Relaxed point defects in MnAlSi (I4mm)

Each is one defect in a periodic cell, named by the atoms that it adds and removes. Nearby atoms may have rearranged, and its site needn't be the most stable one. Unless it was free, the lattice is the bulk crystal's, which may come from another functional.

One interstitial Si atom (Al20Mn20Si21, charge -1, atomic moments summing to 1.1 μB), relaxed in r2SCAN:
61
Lattice="-8.9953 -2.9984 0 -2.9984 8.9953 0 -5.9969 2.9984 -7.9248" pbc="T T T"
Si -10.491 8.996 -7.283
Si -16.439 7.505 -6.851
Si -13.477 1.535 -6.846
Si -10.572 1.523 -6.839
Si -13.521 4.458 -6.844
Si -10.548 4.468 -6.827
Si -7.45 4.525 -6.829
Si -13.555 7.489 -6.85
Si -7.423 7.475 -6.846
Si -7.482 2.03 -6.516
Si -10.518 6.966 -6.524
Al -12.064 8.993 -5.4
Al -8.921 8.995 -5.399
Al -11.999 0.015 -5.33
Al -12.025 2.999 -5.274
Al -9.151 3.09 -5.298
Al -5.819 3.112 -5.269
Al -12.173 5.891 -5.269
Al -8.829 5.92 -5.301
Al -14.984 5.988 -5.333
Al -5.96 5.998 -5.277
Mn -10.489 1.479 -3.984
Mn -4.487 1.506 -3.967
Mn -7.486 1.591 -4.043
Mn -10.508 4.495 -3.96
Mn -7.48 4.502 -3.957
Mn -10.508 7.407 -4.049
Mn -13.518 7.488 -3.966
Mn -7.487 7.517 -3.978
Mn -13.512 4.477 -3.894
Mn -4.479 4.524 -3.883
Si -8.925 -0.029 -2.935
Si -6.075 0.021 -2.937
Si -8.999 2.981 -2.866
Si -9 6.022 -2.87
Si -5.992 3.016 -2.812
Si -3.005 3.002 -2.824
Si -12.007 5.981 -2.816
Si -5.998 8.993 -2.826
Si -11.923 2.989 -2.715
Si -6.07 6.01 -2.721
Al -7.494 -1.489 -1.413
Al -10.385 1.404 -1.429
Al -7.497 1.49 -1.412
Al -4.511 1.49 -1.396
Al -1.482 1.511 -1.398
Al -7.579 4.446 -1.416
Al -10.411 4.563 -1.418
Al -7.601 7.593 -1.424
Al -4.488 4.522 -1.3
Al -4.501 7.479 -1.298
Mn -6.376 6.02 -0.199
Mn -2.619 5.978 -0.213
Mn -8.979 -2.956 -0.025
Mn -8.963 -0.022 -0.019
Mn -6.031 0.022 -0.013
Mn -3.033 0.036 -0.01
Mn -8.921 2.963 -0.016
Mn -6.015 2.957 -0.03
Mn -2.967 2.959 -0.016
Mn -9.075 6.035 -0.01

Mn in place of one Al atom (Al19Mn21Si20, charge +2, atomic moments summing to 1.8 μB), loosely relaxed in r2SCAN:
60
Lattice="-8.9953 -2.9984 0 -2.9984 8.9953 0 -5.9969 2.9984 -7.9248" pbc="T T T"
Mn -12 8.997 -7.923
Si -13.5 1.507 -6.804
Si -10.508 1.498 -6.805
Si -13.506 4.498 -6.807
Si -10.508 4.502 -6.804
Si -7.502 4.491 -6.796
Si -16.506 7.494 -6.808
Si -13.503 7.492 -6.804
Si -10.506 7.492 -6.802
Si -7.512 7.496 -6.81
Si -10.509 10.492 -6.811
Mn -6.007 2.985 -5.365
Al -11.993 -0.008 -5.346
Al -11.992 3.012 -5.34
Al -9.01 3.005 -5.343
Al -15 5.992 -5.343
Al -12.001 5.997 -5.34
Al -9.002 6.003 -5.341
Al -6.015 6.012 -5.346
Al -12.007 8.987 -5.339
Al -8.998 8.99 -5.341
Mn -10.505 1.497 -3.968
Mn -7.487 1.518 -3.987
Mn -4.516 1.508 -3.97
Mn -13.5 4.483 -3.969
Mn -10.5 4.5 -3.97
Mn -7.495 4.491 -3.98
Mn -4.525 4.475 -4.002
Mn -13.507 7.491 -3.973
Mn -10.509 7.51 -3.97
Mn -7.507 7.497 -3.968
Si -9.032 -0.025 -2.82
Si -6.006 -0.015 -2.838
Si -11.986 3.018 -2.826
Si -9.015 3.007 -2.839
Si -6.014 2.999 -2.84
Si -3 2.991 -2.839
Si -12.005 6 -2.842
Si -9.015 6.009 -2.837
Si -6.013 6.01 -2.845
Si -6.004 8.988 -2.839
Al -7.501 -1.494 -1.368
Al -10.503 1.501 -1.368
Al -7.503 1.502 -1.367
Al -4.505 1.501 -1.366
Al -1.518 1.494 -1.362
Al -10.491 4.508 -1.37
Al -7.503 4.504 -1.367
Al -4.505 4.5 -1.366
Al -7.501 7.498 -1.369
Al -4.509 7.491 -1.373
Mn -9.007 0.001 -0.013
Mn -6.007 0 -0.004
Mn -3.009 -0.001 -0.005
Mn -0.012 -0.001 -0.004
Mn -9.008 3 -0.002
Mn -6.007 3 -0.006
Mn -3.008 2.997 -0.002
Mn -9.003 5.997 -0.008
Mn -3.011 5.997 -0.018

Mn in place of one Al atom (Al19Mn21Si20, charge +4), relaxed in r2SCAN:
60
Lattice="-8.9953 -2.9984 0 -2.9984 8.9953 0 -5.9969 2.9984 -7.9248" pbc="T T T"
Mn -5.995 2.996 -7.67
Si -10.5 1.499 -6.825
Si -13.448 1.556 -6.765
Si -13.485 4.499 -6.826
Si -10.501 4.513 -6.822
Si -16.445 7.436 -6.776
Si -13.494 7.486 -6.822
Si -10.515 7.494 -6.823
Si -7.504 7.495 -6.828
Si -10.543 10.464 -6.759
Si -7.537 4.534 -6.742
Al -11.946 0.001 -5.366
Al -9.045 3.006 -5.357
Al -11.993 5.999 -5.357
Al -6.001 6.052 -5.359
Al -9.003 8.948 -5.361
Al -11.969 3.024 -5.334
Mn -5.936 2.967 -5.33
Al -14.97 5.973 -5.337
Al -9.014 6.022 -5.336
Al -12.014 8.982 -5.335
Mn -7.436 1.565 -4.054
Mn -4.564 1.559 -4.057
Mn -7.434 4.443 -4.064
Mn -4.56 4.432 -4.067
Mn -10.501 1.499 -3.963
Mn -13.489 4.484 -3.967
Mn -10.485 4.507 -3.968
Mn -13.514 7.489 -3.973
Mn -10.505 7.513 -3.969
Mn -7.5 7.504 -3.963
Si -12.002 5.999 -2.89
Si -9.022 -0.022 -2.828
Si -6.015 -0.024 -2.836
Si -11.985 3.022 -2.83
Si -9.017 3.01 -2.842
Si -6.015 3.001 -2.808
Si -2.979 2.991 -2.839
Si -9.02 6.016 -2.832
Si -5.997 6.018 -2.842
Si -5.977 8.98 -2.83
Al -10.495 1.504 -1.376
Al -7.502 1.498 -1.377
Al -4.493 1.498 -1.375
Al -10.504 4.526 -1.351
Al -7.5 4.511 -1.376
Al -4.492 4.504 -1.375
Al -7.494 7.502 -1.375
Al -7.522 -1.51 -1.347
Al -1.49 1.48 -1.338
Al -4.476 7.506 -1.344
Mn -8.998 -0.012 -0.008
Mn -5.997 0.004 -0.017
Mn -2.987 0.004 -0.001
Mn -8.995 2.997 -0.013
Mn -6 3 -0.027
Mn -3.002 3.002 -0.015
Mn -9.009 5.999 -0.011
Mn -6.003 6 -0.011
Mn -3.004 6.009 -0.016

Mn in place of one Al atom (Al19Mn21Si20, charge -2, atomic moments summing to 3.8 μB), loosely relaxed in r2SCAN:
60
Lattice="-8.9953 -2.9984 0 -2.9984 8.9953 0 -5.9969 2.9984 -7.9248" pbc="T T T"
Mn -14.998 6.015 -7.922
Mn -12.005 5.998 -7.902
Mn -9.014 5.98 -7.923
Mn -12.009 8.996 -7.921
Si -13.576 1.45 -6.806
Si -10.507 1.5 -6.799
Si -13.512 4.498 -6.795
Si -10.505 4.484 -6.789
Si -7.456 4.462 -6.813
Si -16.555 7.529 -6.819
Si -13.505 7.507 -6.788
Si -10.498 7.496 -6.793
Si -7.512 7.496 -6.803
Si -10.439 10.54 -6.813
Mn -6.012 2.986 -5.396
Al -12.024 0.005 -5.336
Al -12.02 2.981 -5.347
Al -8.979 2.996 -5.335
Al -15.012 6.013 -5.345
Al -11.998 6 -5.322
Al -8.992 5.983 -5.345
Al -6.009 5.987 -5.336
Al -11.98 9.017 -5.343
Al -9.001 9.016 -5.331
Mn -10.506 1.499 -3.975
Mn -13.509 4.497 -3.974
Mn -10.503 4.484 -3.973
Mn -13.504 7.5 -3.972
Mn -10.502 7.505 -3.97
Mn -7.506 7.496 -3.968
Mn -7.52 1.48 -3.93
Mn -4.489 1.482 -3.939
Mn -7.523 4.516 -3.939
Mn -4.491 4.514 -3.942
Si -6.008 3 -2.905
Si -9.01 0.002 -2.837
Si -6.006 -0.004 -2.833
Si -12.006 2.996 -2.84
Si -9.008 2.991 -2.836
Si -3.007 3.004 -2.838
Si -12.005 5.995 -2.805
Si -9.013 6 -2.842
Si -6.011 5.996 -2.841
Si -6.007 8.993 -2.841
Al -7.492 -1.479 -1.376
Al -10.503 1.502 -1.365
Al -7.49 1.514 -1.367
Al -4.515 1.513 -1.369
Al -1.52 1.52 -1.381
Al -10.487 4.479 -1.385
Al -7.492 4.491 -1.369
Al -4.516 4.488 -1.368
Al -7.502 7.496 -1.367
Al -4.52 7.477 -1.382
Mn -12.003 5.987 -0.148
Mn -9.008 0.014 -0.011
Mn -5.994 -0.001 -0.001
Mn -3.008 -0.002 -0.015
Mn -9.004 5.998 -0.012
Mn -3.009 5.989 -0.018

Mn in place of one Al atom (Al19Mn21Si20, charge -4, atomic moments summing to 3.9 μB), loosely relaxed in r2SCAN:
60
Lattice="-8.9953 -2.9984 0 -2.9984 8.9953 0 -5.9969 2.9984 -7.9248" pbc="T T T"
Mn -12.005 3.007 -7.922
Mn -14.989 6.002 -7.919
Mn -11.993 5.997 -7.89
Mn -8.998 5.986 -7.914
Mn -11.992 8.995 -7.921
Si -13.59 1.404 -6.804
Si -10.505 1.503 -6.804
Si -7.41 4.4 -6.802
Si -13.51 4.498 -6.787
Si -10.498 4.483 -6.788
Si -13.497 7.511 -6.784
Si -10.48 7.504 -6.784
Si -7.506 7.504 -6.795
Si -16.574 7.581 -6.81
Si -10.411 10.58 -6.813
Al -12.027 2.973 -5.352
Mn -5.995 2.966 -5.395
Al -15.009 6.028 -5.351
Al -8.966 5.968 -5.351
Al -12.024 0.007 -5.333
Al -8.974 2.997 -5.332
Al -11.984 6.002 -5.32
Al -6.003 5.971 -5.334
Al -11.97 9.029 -5.349
Al -8.991 9.049 -5.323
Mn -10.525 1.505 -3.973
Mn -13.501 4.501 -3.977
Mn -10.495 4.485 -3.975
Mn -13.462 7.503 -3.978
Mn -10.481 7.501 -3.976
Mn -7.496 7.483 -3.977
Mn -7.571 1.489 -3.912
Mn -4.434 1.473 -3.928
Mn -7.519 4.517 -3.921
Mn -4.491 4.537 -3.929
Si -5.996 2.979 -2.932
Si -9.011 0.004 -2.841
Si -5.995 0.023 -2.847
Si -12.005 3 -2.837
Si -9.013 2.992 -2.832
Si -3 3.002 -2.843
Si -11.993 5.999 -2.793
Si -8.997 5.999 -2.841
Si -6.009 6 -2.834
Si -5.99 8.993 -2.848
Al -7.469 -1.467 -1.389
Al -10.502 1.5 -1.361
Al -7.486 1.519 -1.368
Al -4.503 1.516 -1.369
Al -1.519 1.526 -1.384
Al -10.471 4.478 -1.385
Al -7.477 4.481 -1.369
Al -4.513 4.48 -1.368
Al -7.497 7.508 -1.37
Al -4.52 7.478 -1.384
Mn -11.988 5.998 -0.217
Mn -9 0.004 -0.01
Mn -3.002 0 -0.015
Mn -8.991 6 -0.023
Mn -3.001 5.995 -0.022

Mn in place of one Al atom (Al19Mn21Si20, charge +3, atomic moments summing to 0.8 μB), relaxed in r2SCAN:
60
Lattice="-8.9953 -2.9984 0 -2.9984 8.9953 0 -5.9969 2.9984 -7.9248" pbc="T T T"
Mn -6.001 3 -7.801
Si -10.5 1.498 -6.811
Si -13.423 1.573 -6.769
Si -13.485 4.495 -6.816
Si -10.496 4.512 -6.813
Si -7.572 4.571 -6.761
Si -16.424 7.422 -6.774
Si -13.499 7.486 -6.814
Si -10.513 7.5 -6.814
Si -7.503 7.498 -6.811
Si -10.568 10.432 -6.776
Mn -5.996 2.988 -5.382
Al -11.975 -0.002 -5.34
Al -11.962 3.026 -5.322
Al -9.014 3.002 -5.339
Al -14.966 5.97 -5.325
Al -11.993 5.999 -5.348
Al -9.02 6.031 -5.322
Al -5.995 6.02 -5.339
Al -12.02 8.975 -5.322
Al -8.999 8.983 -5.337
Mn -10.496 1.498 -3.963
Mn -7.48 1.518 -4
Mn -4.515 1.516 -4.005
Mn -13.489 4.492 -3.963
Mn -10.492 4.502 -3.965
Mn -7.478 4.481 -4.016
Mn -4.516 4.477 -4.018
Mn -13.5 7.491 -3.967
Mn -10.501 7.502 -3.964
Mn -7.498 7.5 -3.962
Si -6.005 2.995 -2.865
Si -11.998 5.998 -2.872
Si -6.003 6.006 -2.85
Si -9.014 -0.016 -2.832
Si -6 -0.008 -2.845
Si -11.989 3.01 -2.835
Si -9.006 2.998 -2.849
Si -2.993 3 -2.849
Si -9.013 6.011 -2.835
Si -5.99 8.99 -2.838
Al -7.494 -1.487 -1.369
Al -10.494 1.502 -1.379
Al -7.489 1.504 -1.383
Al -4.497 1.51 -1.381
Al -1.513 1.506 -1.367
Al -10.48 4.497 -1.374
Al -7.493 4.496 -1.383
Al -4.503 4.5 -1.383
Al -7.493 7.501 -1.379
Al -4.501 7.486 -1.373
Mn -8.997 -0.017 -0.009
Mn -5.987 0.004 -0.014
Mn -2.982 0.004 -0.006
Mn -8.994 2.989 -0.009
Mn -5.998 3 -0.015
Mn -3.004 3.011 -0.012
Mn -9.015 5.997 -0.012
Mn -6.01 5.997 -0.011
Mn -3.003 6.016 -0.015

Mn in place of one Al atom (Al19Mn21Si20, charge +1, atomic moments summing to 3 μB), relaxed in r2SCAN:
60
Lattice="-8.9953 -2.9984 0 -2.9984 8.9953 0 -5.9969 2.9984 -7.9248" pbc="T T T"
Mn -15.005 6.001 -7.921
Mn -9.005 5.995 -7.92
Mn -12 8.999 -7.919
Si -13.521 1.486 -6.799
Si -10.507 1.5 -6.801
Si -13.505 4.5 -6.802
Si -10.509 4.497 -6.799
Si -7.489 4.482 -6.799
Si -16.51 7.505 -6.814
Si -13.502 7.497 -6.797
Si -10.503 7.493 -6.796
Si -7.514 7.498 -6.801
Si -10.498 10.508 -6.818
Mn -6.013 2.965 -5.354
Al -11.997 0 -5.341
Al -12.001 3.001 -5.34
Al -9.004 2.999 -5.338
Al -14.997 5.998 -5.339
Al -12 5.998 -5.333
Al -9.002 5.996 -5.34
Al -6.007 6.008 -5.343
Al -11.999 8.998 -5.335
Al -9.005 9 -5.335
Mn -10.505 1.499 -3.971
Mn -7.499 1.506 -3.957
Mn -4.516 1.508 -3.968
Mn -13.502 4.493 -3.97
Mn -10.499 4.497 -3.97
Mn -7.493 4.487 -3.984
Mn -4.52 4.482 -3.99
Mn -13.507 7.495 -3.973
Mn -10.504 7.501 -3.971
Mn -7.507 7.497 -3.971
Si -6.014 2.999 -2.852
Si -6.009 6.002 -2.853
Si -9.019 -0.01 -2.834
Si -6.008 -0.01 -2.84
Si -12 3.001 -2.844
Si -9.013 2.998 -2.844
Si -3.003 3 -2.848
Si -12.006 6 -2.835
Si -9.015 6.008 -2.841
Si -6.003 8.99 -2.841
Al -7.498 -1.488 -1.371
Al -10.503 1.501 -1.37
Al -7.502 1.502 -1.368
Al -4.505 1.505 -1.367
Al -1.519 1.508 -1.371
Al -10.49 4.497 -1.38
Al -7.503 4.503 -1.367
Al -4.505 4.5 -1.367
Al -7.501 7.498 -1.37
Al -4.51 7.486 -1.382
Mn -9.007 0.001 -0.008
Mn -6.006 -0.001 0.001
Mn -3.006 0 -0.009
Mn -6.007 3.002 0
Mn -12.004 5.996 -0.036
Mn -9.005 5.998 -0.009
Mn -3.01 5.998 -0.015

Mn in place of one Al atom (Al19Mn21Si20, charge -1, atomic moments summing to 4.9 μB), relaxed in r2SCAN:
60
Lattice="-8.9953 -2.9984 0 -2.9984 8.9953 0 -5.9969 2.9984 -7.9248" pbc="T T T"
Mn -12.004 5.998 -7.907
Mn -9.006 5.995 -7.923
Mn -12.001 8.995 -7.923
Si -13.534 1.472 -6.806
Si -10.507 1.499 -6.8
Si -13.511 4.497 -6.798
Si -10.506 4.491 -6.796
Si -7.481 4.469 -6.806
Si -16.529 7.521 -6.811
Si -13.506 7.501 -6.796
Si -10.501 7.496 -6.796
Si -7.51 7.496 -6.801
Si -10.482 10.521 -6.813
Mn -6.011 2.989 -5.396
Al -12.012 0.002 -5.335
Al -12.008 2.994 -5.34
Al -8.99 2.999 -5.333
Al -15.006 6.006 -5.339
Al -12 5.998 -5.328
Al -8.996 5.99 -5.339
Al -6.006 5.989 -5.335
Al -11.992 9.004 -5.338
Al -9.002 9.011 -5.332
Mn -10.504 1.498 -3.97
Mn -13.505 4.498 -3.969
Mn -10.504 4.494 -3.969
Mn -4.49 4.515 -3.952
Mn -13.503 7.498 -3.97
Mn -10.502 7.495 -3.968
Mn -7.506 7.496 -3.97
Mn -7.524 1.48 -3.942
Mn -4.489 1.481 -3.947
Mn -7.525 4.516 -3.947
Si -6.009 3 -2.907
Si -9.011 -0.002 -2.836
Si -6.005 -0.003 -2.839
Si -12.006 2.998 -2.838
Si -9.009 2.996 -2.84
Si -3.009 3.001 -2.843
Si -12.006 5.997 -2.822
Si -9.008 5.998 -2.837
Si -6.012 5.997 -2.843
Si -6.01 8.994 -2.838
Al -7.492 -1.487 -1.377
Al -10.502 1.501 -1.37
Al -7.491 1.513 -1.373
Al -4.516 1.515 -1.372
Al -1.519 1.514 -1.377
Al -10.491 4.489 -1.379
Al -7.491 4.489 -1.372
Al -4.516 4.488 -1.373
Al -7.502 7.496 -1.369
Al -4.517 7.485 -1.38
Mn -12.005 5.996 -0.091
Mn -9.006 0.006 -0.013
Mn -6.006 0 -0.001
Mn -3.014 0.001 -0.015
Mn -9.005 3 0
Mn -9 5.997 -0.013
Mn -3.009 5.991 -0.016

Mn in place of one Al atom (Al19Mn21Si20, charge -3, atomic moments summing to 4.9 μB), loosely relaxed in r2SCAN:
60
Lattice="-8.9953 -2.9984 0 -2.9984 8.9953 0 -5.9969 2.9984 -7.9248" pbc="T T T"
Mn -11.996 3.001 -7.924
Mn -14.993 6.012 -7.921
Mn -12.002 5.996 -7.9
Mn -9.01 5.973 -7.918
Si -13.576 1.446 -6.8
Si -10.512 1.5 -6.799
Si -13.51 4.499 -6.796
Si -10.504 4.485 -6.79
Si -7.453 4.457 -6.802
Si -16.552 7.527 -6.81
Si -13.504 7.507 -6.786
Si -10.494 7.502 -6.795
Si -7.515 7.503 -6.798
Si -10.443 10.535 -6.81
Mn -6.009 2.966 -5.385
Al -12.023 0.002 -5.334
Al -12.023 2.983 -5.347
Al -8.987 2.996 -5.334
Al -15.002 6.012 -5.342
Al -11.99 6.002 -5.323
Al -8.993 5.984 -5.343
Al -6.01 5.989 -5.335
Al -11.987 9.016 -5.344
Al -9.003 9.03 -5.321
Mn -10.532 1.502 -3.977
Mn -13.505 4.498 -3.973
Mn -10.507 4.483 -3.972
Mn -13.469 7.497 -3.973
Mn -10.497 7.502 -3.967
Mn -7.505 7.482 -3.971
Mn -7.576 1.485 -3.927
Mn -4.443 1.472 -3.938
Mn -7.526 4.517 -3.94
Mn -4.498 4.532 -3.946
Si -6.004 2.978 -2.926
Si -9.018 0.005 -2.838
Si -6.006 0.021 -2.847
Si -12.012 2.996 -2.835
Si -9.022 2.99 -2.836
Si -3.006 3 -2.845
Si -11.998 5.997 -2.804
Si -9.012 5.998 -2.841
Si -6.012 5.996 -2.84
Si -5.996 8.993 -2.844
Al -7.487 -1.471 -1.381
Al -10.511 1.5 -1.363
Al -7.493 1.517 -1.374
Al -4.509 1.513 -1.374
Al -1.517 1.521 -1.382
Al -10.49 4.48 -1.382
Al -7.488 4.483 -1.375
Al -4.519 4.479 -1.373
Al -7.505 7.504 -1.375
Al -4.518 7.479 -1.379
Mn -12.001 5.999 -0.144
Mn -9.006 0.012 -0.008
Mn -3.007 -0.002 -0.013
Mn -9.004 5.998 -0.018
Mn -6.018 5.998 0
Mn -3.009 5.989 -0.019

Mn in place of one Si atom (Al20Mn21Si19, charge +1, atomic moments summing to 1.9 μB), relaxed in r2SCAN:
60
Lattice="-8.9953 -2.9984 0 -2.9984 8.9953 0 -5.9969 2.9984 -7.9248" pbc="T T T"
Mn -11.992 2.996 -7.922
Mn -11.993 5.997 -7.905
Mn -11.995 8.999 -7.923
Si -13.497 1.495 -6.809
Si -10.495 1.499 -6.815
Si -13.491 4.496 -6.794
Si -10.494 4.501 -6.796
Si -7.501 4.496 -6.806
Si -16.489 7.494 -6.807
Si -13.5 7.489 -6.798
Si -10.497 7.5 -6.797
Si -7.498 7.493 -6.813
Si -10.496 10.49 -6.812
Al -11.978 -0.002 -5.347
Al -11.972 3.009 -5.348
Al -9.004 3 -5.345
Al -5.991 2.995 -5.34
Al -14.981 5.983 -5.341
Al -11.989 5.999 -5.327
Al -8.998 6.01 -5.337
Al -5.997 6.011 -5.347
Al -12.009 8.986 -5.348
Al -8.988 8.981 -5.347
Mn -10.492 1.499 -3.971
Mn -7.501 1.494 -3.991
Mn -4.48 1.476 -4.009
Mn -13.486 4.483 -3.972
Mn -10.49 4.501 -3.967
Mn -7.507 4.509 -4.001
Mn -4.494 4.501 -3.998
Mn -13.495 7.493 -3.969
Mn -10.497 7.512 -3.968
Mn -7.495 7.493 -3.969
Si -9.01 -0.013 -2.839
Si -5.983 0.019 -2.847
Si -11.988 3.007 -2.84
Si -8.979 3.008 -2.841
Mn -5.99 2.99 -2.779
Si -3.022 2.989 -2.847
Si -11.994 5.998 -2.833
Si -8.997 6.003 -2.836
Si -6.009 5.98 -2.849
Si -5.994 8.987 -2.844
Al -7.486 -1.49 -1.376
Al -10.492 1.502 -1.384
Al -4.487 1.494 -1.354
Al -1.502 1.5 -1.376
Al -10.485 4.498 -1.375
Al -7.492 4.503 -1.355
Al -4.49 4.509 -1.35
Al -7.492 7.5 -1.381
Al -4.501 7.492 -1.379
Al -7.507 1.485 -1.347
Mn -8.998 -0.001 -0.011
Mn -2.998 -0.001 -0.01
Mn -8.999 2.995 -0.001
Mn -2.996 3 -0.004
Mn -11.993 5.994 -0.01
Mn -8.993 5.999 -0.013
Mn -2.999 5.993 -0.016

Mn in place of one Si atom (Al20Mn21Si19, charge +3), loosely relaxed in r2SCAN:
60
Lattice="-8.9953 -2.9984 0 -2.9984 8.9953 0 -5.9969 2.9984 -7.9248" pbc="T T T"
Mn -14.995 2.998 -7.923
Mn -11.993 2.993 -7.912
Mn -14.999 5.996 -7.919
Mn -11.994 9 -7.917
Si -13.493 1.498 -6.808
Si -10.494 1.5 -6.799
Si -13.49 4.499 -6.777
Si -10.501 4.495 -6.805
Si -7.504 4.5 -6.814
Si -16.498 7.489 -6.821
Si -13.509 7.491 -6.785
Si -10.499 7.503 -6.819
Si -7.502 7.492 -6.808
Si -10.499 10.492 -6.819
Al -5.977 2.999 -5.378
Al -11.994 0.003 -5.339
Al -11.981 3.001 -5.327
Al -9.011 3.004 -5.341
Al -14.996 5.993 -5.332
Al -11.983 6.003 -5.328
Al -9.006 6.012 -5.343
Al -5.992 6.013 -5.343
Al -11.997 8.984 -5.347
Al -8.991 8.975 -5.345
Mn -10.475 1.503 -3.964
Mn -7.456 1.53 -3.961
Mn -4.552 1.532 -3.952
Mn -13.485 4.49 -3.97
Mn -10.465 4.503 -3.956
Mn -7.442 4.458 -3.957
Mn -4.537 4.462 -3.963
Mn -13.507 7.495 -3.971
Mn -10.492 7.519 -3.959
Mn -7.493 7.484 -3.964
Si -9.02 -0.02 -2.843
Si -5.966 -0.024 -2.813
Si -12.004 2.992 -2.824
Si -9.013 3.003 -2.791
Mn -6.186 2.967 -2.831
Si -2.988 3.003 -2.833
Si -11.997 6.002 -2.836
Si -9.007 6.018 -2.829
Si -5.967 6.021 -2.823
Si -6 8.996 -2.83
Al -7.498 -1.489 -1.365
Al -10.495 1.498 -1.366
Al -4.514 1.528 -1.37
Al -1.505 1.497 -1.37
Al -10.496 4.506 -1.372
Al -4.533 4.46 -1.381
Al -7.484 7.493 -1.36
Al -4.49 7.507 -1.371
Al -7.521 1.446 -1.325
Al -7.501 4.543 -1.332
Mn -3.003 0.006 -0.008
Mn -6.021 2.996 -0.043
Mn -3.003 2.998 -0.004
Mn -11.995 5.997 -0.01
Mn -8.995 5.998 -0.006
Mn -3.005 5.988 -0.022

Mn in place of one Si atom (Al20Mn21Si19, charge -1, atomic moments summing to 2 μB), loosely relaxed in r2SCAN:
60
Lattice="-8.9953 -2.9984 0 -2.9984 8.9953 0 -5.9969 2.9984 -7.9248" pbc="T T T"
Mn -11.993 2.993 -7.915
Mn -15.004 5.992 -7.906
Mn -8.994 6.001 -7.917
Mn -12.003 8.999 -7.913
Mn -11.998 6 -7.845
Si -13.497 1.501 -6.8
Si -10.501 1.498 -6.81
Si -13.491 4.499 -6.78
Si -10.499 4.501 -6.792
Si -7.505 4.498 -6.794
Si -16.501 7.49 -6.804
Si -13.505 7.488 -6.778
Si -10.506 7.498 -6.795
Si -7.503 7.494 -6.812
Si -10.503 10.488 -6.798
Al -11.987 0 -5.34
Al -11.979 3.005 -5.33
Al -9.015 2.999 -5.344
Al -5.987 2.997 -5.324
Al -14.994 5.983 -5.327
Al -11.989 6 -5.31
Al -9.004 6.013 -5.33
Al -5.998 6.016 -5.341
Al -12.007 8.991 -5.332
Al -8.995 8.978 -5.338
Mn -10.497 1.497 -3.966
Mn -7.517 1.476 -4.024
Mn -4.486 1.48 -3.992
Mn -13.492 4.495 -3.961
Mn -10.493 4.496 -3.954
Mn -7.518 4.515 -4.016
Mn -4.481 4.517 -4.018
Mn -13.502 7.497 -3.961
Mn -10.5 7.494 -3.953
Mn -7.502 7.494 -3.955
Si -8.956 2.989 -2.857
Si -3.035 3.007 -2.854
Si -6.002 5.951 -2.854
Si -8.997 0.008 -2.837
Si -6.005 0.038 -2.848
Si -12.012 2.984 -2.833
Mn -6.042 3.003 -2.788
Si -12.002 5.993 -2.819
Si -9.005 5.997 -2.831
Si -6.001 8.999 -2.828
Al -7.489 -1.483 -1.372
Al -10.49 1.504 -1.383
Al -7.467 1.534 -1.35
Al -4.524 1.534 -1.357
Al -1.506 1.518 -1.372
Al -10.485 4.478 -1.377
Al -4.546 4.451 -1.368
Al -7.495 7.497 -1.383
Al -4.513 7.483 -1.374
Al -7.484 4.479 -1.339
Mn -8.994 0.003 -0.005
Mn -3.004 0.007 -0.014
Mn -8.997 5.992 -0.01
Mn -3.01 5.989 -0.014
Mn -3.002 8.993 -0.006

Mn in place of one Si atom (Al20Mn21Si19, charge -3, atomic moments summing to 1.6 μB), loosely relaxed in r2SCAN:
60
Lattice="-8.9953 -2.9984 0 -2.9984 8.9953 0 -5.9969 2.9984 -7.9248" pbc="T T T"
Mn -11.984 2.987 -7.907
Mn -15.006 5.989 -7.906
Mn -9.012 6.007 -7.905
Mn -12.004 8.996 -7.9
Mn -12.012 5.972 -7.839
Si -13.498 1.495 -6.793
Si -10.494 1.494 -6.819
Si -13.489 4.489 -6.775
Si -10.498 4.511 -6.781
Si -7.505 4.509 -6.794
Si -16.503 7.49 -6.791
Si -13.502 7.491 -6.784
Si -10.517 7.496 -6.789
Si -7.502 7.488 -6.817
Si -10.51 10.491 -6.8
Al -11.978 0.001 -5.351
Al -11.971 3.001 -5.33
Al -9.017 3 -5.349
Al -6 2.996 -5.309
Al -14.988 5.978 -5.332
Al -11.996 6.002 -5.312
Al -9.007 6.023 -5.33
Al -5.998 6.016 -5.348
Al -12.011 8.989 -5.332
Al -9.001 8.971 -5.348
Mn -10.496 1.494 -3.962
Mn -7.522 1.479 -4.021
Mn -4.477 1.469 -4.035
Mn -13.493 4.487 -3.962
Mn -10.494 4.497 -3.952
Mn -7.525 4.521 -4.032
Mn -4.48 4.521 -4.036
Mn -13.513 7.501 -3.961
Mn -7.486 7.493 -3.961
Mn -10.502 7.498 -3.948
Si -5.995 0.037 -2.861
Si -8.958 2.994 -2.857
Si -3.052 3.001 -2.861
Si -6.009 5.948 -2.86
Si -8.994 0.004 -2.832
Si -12.015 2.985 -2.826
Mn -6.001 3.006 -2.769
Si -12.007 5.999 -2.817
Si -8.993 5.989 -2.829
Si -6.009 9.008 -2.827
Al -7.48 -1.486 -1.375
Al -10.494 1.493 -1.381
Al -7.461 1.528 -1.35
Al -4.534 1.536 -1.353
Al -1.514 1.533 -1.37
Al -10.486 4.481 -1.376
Al -7.489 7.496 -1.38
Al -4.527 7.485 -1.37
Al -7.464 4.465 -1.345
Al -4.545 4.467 -1.345
Mn -8.966 0.002 -0.005
Mn -3.008 0.036 -0.009
Mn -11.999 5.996 -0.01
Mn -9.021 5.989 -0.011
Mn -2.993 5.995 -0.017
